Relaxed structures: Pmmn Cu3Sn(100) on Fm-3m PbTe(111)

3 cells of Cu3Sn(100) on 4 of PbTe(111), with [001] along [10-1]; the film is strained by −2.7% and −3.3% in the plane and +3.5% along its normal. The learned potential PET-MAD placed the film on the substrate, for up to three pairs of terminations. DFT then relaxed up to 6 Å on each side of the interface, with the rest of the substrate held and the rest of the film rigid, and the same atoms of each slab alone.

The interface (54 Cu, 24 Pb, 18 Sn and 24 Te atoms), relaxed in r2SCAN+rVV10:
120
Lattice="4.6017 0 0 0 15.9407 0 0 0 50.4" pbc="T T F"
Pb 0.011 0.081 7.522
Pb 0.011 8.051 7.522
Te 4.596 2.635 9.008
Te 2.307 6.653 8.992
Te 4.596 10.605 9.008
Te 2.307 14.623 8.992
Pb 2.301 1.402 10.761
Pb 2.301 9.373 10.761
Pb 0.008 5.352 11.088
Pb 0.008 13.322 11.088
Te 0 0 12.82
Te 2.301 3.985 12.82
Te 0 7.97 12.82
Te 2.301 11.956 12.82
Pb 0 2.657 14.698
Pb 2.301 6.642 14.698
Pb 0 10.627 14.698
Pb 2.301 14.612 14.698
Te 2.301 1.328 16.577
Te 0 5.314 16.577
Te 2.301 9.299 16.577
Te 0 13.284 16.577
Pb 0 0 18.456
Pb 2.301 3.985 18.456
Pb 0 7.97 18.456
Pb 2.301 11.956 18.456
Te 0 2.657 20.334
Te 2.301 6.642 20.334
Te 0 10.627 20.334
Te 2.301 14.612 20.334
Pb 2.301 1.328 22.213
Pb 0 5.314 22.213
Pb 2.301 9.299 22.213
Pb 0 13.284 22.213
Te 0.005 0.068 23.948
Te 2.303 4.038 24.09
Te 0.004 8.001 24.132
Te 2.305 11.866 24.118
Pb 2.311 14.621 25.61
Pb 2.305 6.574 25.853
Pb 0.002 2.54 26.076
Pb 0.007 10.542 26.359
Te 0.016 13.528 27.482
Te 2.302 1.145 27.739
Te 0.01 5.309 27.81
Te 2.311 9.515 28.417
Pb 2.323 12.501 29.142
Pb 2.308 3.734 29.226
Sn 0.011 6.107 31.199
Cu 2.337 9.91 31.178
Sn 0.023 0.798 31.27
Cu 2.307 7.38 31.591
Cu 0.121 8.716 31.617
Sn 0.021 11.381 31.552
Cu 2.314 2.116 31.679
Cu 0.099 3.45 31.683
Cu 2.302 4.822 31.72
Cu 0.087 14.103 31.682
Cu 2.312 15.419 31.659
Cu 2.3 12.788 31.757
Sn 3.042 8.801 33.687
Cu 3.043 0.825 33.813
Cu 0.788 2.088 33.803
Cu 0.781 4.863 33.798
Cu 3.024 6.143 33.838
Cu 0.769 7.403 33.794
Cu 0.776 10.139 33.834
Cu 3.023 11.436 33.844
Cu 0.795 15.499 33.814
Sn 3.079 3.479 33.851
Cu 0.788 12.722 33.862
Sn 3.087 14.12 33.859
Cu 2.286 2.16 36.04
Cu 0.126 3.485 36.039
Cu 2.296 7.486 36.012
Cu 0.098 8.784 36.018
Cu 2.287 10.087 35.99
Cu 0.127 14.099 36.044
Sn 4.599 0.826 36.073
Cu 2.291 4.812 36.056
Sn 0.004 6.143 36.059
Sn 4.596 11.435 36.097
Cu 2.288 12.772 36.053
Cu 2.287 15.438 36.053
Cu 2.977 0.822 38.289
Cu 0.806 2.143 38.275
Sn 3.096 3.479 38.25
Cu 0.805 4.814 38.275
Cu 2.977 6.135 38.289
Cu 0.806 7.457 38.275
Sn 3.096 8.792 38.25
Cu 0.805 10.128 38.275
Cu 2.977 11.449 38.289
Cu 0.806 12.77 38.275
Sn 3.096 14.106 38.25
Cu 0.805 15.441 38.275
Sn 0.013 0.823 40.459
Cu 2.304 2.203 40.477
Cu 0.055 3.48 40.471
Cu 2.305 4.756 40.478
Sn 0.013 6.136 40.459
Cu 2.304 7.517 40.477
Cu 0.055 8.793 40.471
Cu 2.305 10.069 40.478
Sn 0.013 11.45 40.459
Cu 2.304 12.83 40.477
Cu 0.055 14.107 40.471
Cu 2.305 15.383 40.478
Cu 3.006 0.824 42.606
Cu 0.795 2.151 42.602
Cu 0.794 4.808 42.602
Cu 3.006 6.137 42.606
Cu 0.795 7.465 42.602
Cu 0.794 10.122 42.602
Cu 3.006 11.451 42.606
Cu 0.795 12.779 42.602
Cu 0.794 15.435 42.602
Sn 3.084 3.481 42.949
Sn 3.084 8.795 42.949
Sn 3.084 14.108 42.949

The strained slab of Pmmn Cu3Sn(100) alone (54 Cu and 18 Sn atoms), relaxed in r2SCAN+rVV10:
72
Lattice="4.6017 0 0 0 15.9407 0 0 0 25.6" pbc="T T F"
Sn 0.027 0.825 6.953
Sn 0.027 6.138 6.952
Sn 0.027 11.452 6.953
Cu 2.316 2.148 7.289
Cu 0.111 3.482 7.302
Cu 2.316 4.816 7.289
Cu 2.316 7.461 7.29
Cu 0.111 8.795 7.303
Cu 2.316 10.129 7.29
Cu 2.316 12.775 7.29
Cu 0.111 14.109 7.303
Cu 2.316 15.442 7.289
Cu 3.042 0.825 9.45
Cu 0.789 2.093 9.436
Sn 3.077 3.481 9.437
Cu 0.789 4.87 9.436
Cu 0.789 7.406 9.436
Sn 3.077 8.795 9.438
Cu 0.789 10.184 9.436
Cu 0.788 12.72 9.437
Sn 3.077 14.109 9.438
Cu 0.788 15.497 9.436
Cu 3.042 6.138 9.45
Cu 3.042 11.452 9.45
Sn 0.009 0.824 11.697
Cu 2.298 2.158 11.66
Cu 0.13 3.481 11.654
Cu 2.298 4.804 11.661
Sn 0.009 6.138 11.697
Cu 2.298 7.471 11.661
Cu 0.131 8.794 11.654
Cu 2.298 10.118 11.661
Sn 0.009 11.451 11.697
Cu 2.298 12.785 11.661
Cu 0.131 14.108 11.654
Cu 2.298 15.431 11.661
Cu 2.989 0.823 13.911
Cu 0.818 2.144 13.897
Sn 3.108 3.48 13.873
Cu 0.817 4.816 13.897
Cu 2.989 6.137 13.911
Cu 0.818 7.458 13.897
Sn 3.108 8.794 13.873
Cu 0.817 10.129 13.897
Cu 2.989 11.45 13.911
Cu 0.818 12.772 13.897
Sn 3.108 14.107 13.873
Cu 0.817 15.443 13.897
Sn 0.026 0.824 16.082
Cu 2.316 2.204 16.1
Cu 0.068 3.481 16.093
Cu 2.318 4.757 16.101
Sn 0.026 6.138 16.082
Cu 2.316 7.518 16.1
Cu 0.068 8.795 16.093
Cu 2.318 10.07 16.101
Sn 0.026 11.451 16.082
Cu 2.316 12.832 16.1
Cu 0.068 14.108 16.093
Cu 2.318 15.384 16.101
Cu 3.018 0.825 18.228
Cu 0.807 2.153 18.225
Cu 0.806 4.809 18.224
Cu 3.018 6.138 18.228
Cu 0.807 7.466 18.225
Cu 0.806 10.123 18.224
Cu 3.018 11.452 18.228
Cu 0.807 12.78 18.225
Cu 0.806 15.437 18.224
Sn 3.096 3.482 18.571
Sn 3.096 8.796 18.571
Sn 3.096 14.11 18.571
